Relaxed structures: Pd5Sn

Films of Pd5Sn with (110) faces were cut to different thicknesses. Each has the bulk's composition, and bare surfaces. Indices refer to the conventional cell of the ordered crystal (Cmme). On the cubic axes of the simpler crystal in which Pd and Sn aren't told apart, (110) is of the type {111}. The in-plane lattice was held at the bulk's, and all atoms relaxed.

Pd5Sn (Cmme), relaxed in PBEsol:
{"group": "Cmme", "cell": {"a": 5.644, "b": 7.601, "c": 8.55}, "sites": [["Pd", "4a", 0.25, 0, 0], ["Pd", "4g", 0, 0.25, 0.5018], ["Pd", "4g", 0, 0.25, 0.8299], ["Pd", "8l", 0.25, 0, 0.3353], ["Sn", "4g", 0, 0.25, 0.1722]]}

The (110) surface of Pd5Sn (Cmme), 4.5 Å film, relaxed in r2SCAN:
12
Lattice="8.6111 0 0 0 4.7674 0 0 0 15.2655" pbc="T T F"
Pd 2.872 2.199 6.497
Pd 5.728 2.212 6.51
Pd 8.605 2.218 6.462
Pd 4.331 4.577 6.51
Pd 7.173 4.608 6.502
Sn 1.466 4.588 6.556
Sn 7.145 2.938 8.709
Pd 0.006 0.541 8.803
Pd 2.883 0.547 8.755
Pd 5.739 0.559 8.769
Pd 1.438 2.918 8.764
Pd 4.28 2.949 8.756

The (110) surface of Pd5Sn (Cmme), 4.5 Å film, relaxed in PBEsol:
12
Lattice="8.55 0 0 0 4.7335 0 0 0 15.2655" pbc="T T F"
Pd 2.861 2.187 6.499
Pd 5.685 2.197 6.532
Pd 8.531 2.205 6.475
Pd 4.31 4.547 6.521
Sn 1.444 4.559 6.531
Pd 7.107 4.58 6.523
Pd 2.865 0.542 8.734
Pd 1.443 2.893 8.743
Pd 4.24 2.926 8.744
Sn 7.106 2.913 8.735
Pd 0.019 0.534 8.791
Pd 5.689 0.552 8.767

The (110) surface of Pd5Sn (Cmme), 6.8 Å film, relaxed in r2SCAN:
18
Lattice="8.6111 0 0 0 4.7674 0 0 0 17.5311" pbc="T T F"
Pd 2.874 2.184 6.494
Pd 5.755 2.18 6.506
Pd 8.606 2.206 6.494
Sn 1.479 4.585 6.508
Pd 4.323 4.559 6.502
Pd 7.176 4.572 6.495
Pd 2.876 0.532 8.766
Pd 5.719 0.532 8.766
Pd 8.595 0.532 8.766
Pd 1.442 2.916 8.766
Pd 4.291 2.916 8.766
Sn 7.099 2.916 8.766
Sn 1.479 1.247 11.023
Pd 4.323 1.273 11.029
Pd 7.176 1.26 11.036
Pd 2.874 3.648 11.037
Pd 8.606 3.626 11.038
Pd 5.755 3.652 11.025

The (110) surface of Pd5Sn (Cmme), 6.8 Å film, relaxed in PBEsol:
18
Lattice="8.55 0 0 0 4.7335 0 0 0 17.5311" pbc="T T F"
Pd 2.862 2.167 6.516
Pd 5.708 2.166 6.523
Pd 8.538 2.19 6.511
Pd 4.301 4.527 6.523
Pd 7.112 4.546 6.511
Sn 1.463 4.55 6.506
Pd 2.859 0.528 8.766
Pd 5.675 0.528 8.766
Pd 8.541 0.528 8.766
Pd 1.442 2.895 8.766
Pd 4.257 2.895 8.766
Sn 7.065 2.895 8.766
Sn 1.463 1.24 11.025
Pd 7.112 1.244 11.02
Pd 4.301 1.264 11.008
Pd 2.862 3.623 11.015
Pd 5.708 3.624 11.008
Pd 8.538 3.6 11.02

The (110) surface of Pd5Sn (Cmme), 9.1 Å film, relaxed in r2SCAN:
24
Lattice="8.6111 0 0 0 4.7674 0 0 0 19.7966" pbc="T T F"
Pd 0.023 2.222 6.464
Pd 2.904 2.189 6.461
Pd 5.761 2.199 6.517
Sn 1.499 4.597 6.499
Pd 4.344 4.572 6.516
Pd 7.195 4.6 6.514
Pd 1.466 2.921 8.728
Sn 7.129 2.931 8.73
Pd 2.883 0.533 8.767
Pd 5.737 0.531 8.785
Pd 0.004 0.562 8.795
Pd 4.293 2.903 8.758
Pd 4.318 1.235 11.039
Pd 2.874 3.607 11.012
Pd 5.728 3.605 11.03
Pd 8.607 3.576 11.002
Sn 1.482 1.207 11.067
Pd 7.145 1.217 11.069
Pd 2.85 1.939 13.28
Pd 5.707 1.949 13.335
Pd 8.588 1.916 13.333
Pd 1.416 4.306 13.283
Pd 4.267 4.333 13.281
Sn 7.112 4.308 13.298

The (110) surface of Pd5Sn (Cmme), 9.1 Å film, relaxed in PBEsol:
24
Lattice="8.55 0 0 0 4.7335 0 0 0 19.7966" pbc="T T F"
Pd 0.008 2.202 6.493
Pd 2.887 2.168 6.494
Pd 5.709 2.178 6.542
Pd 4.316 4.531 6.546
Sn 1.474 4.558 6.501
Pd 7.121 4.567 6.536
Pd 1.461 2.895 8.738
Sn 7.088 2.905 8.745
Pd 0.003 0.547 8.796
Pd 2.864 0.526 8.772
Pd 5.689 0.526 8.795
Pd 4.258 2.881 8.768
Pd 4.292 1.227 11.029
Pd 2.861 3.582 11.001
Pd 5.686 3.583 11.025
Pd 8.547 3.561 11
Sn 1.462 1.203 11.051
Pd 7.089 1.214 11.058
Pd 2.841 1.93 13.255
Pd 5.663 1.941 13.302
Pd 8.542 1.906 13.304
Pd 1.429 4.275 13.26
Pd 4.234 4.311 13.251
Sn 7.076 4.284 13.295
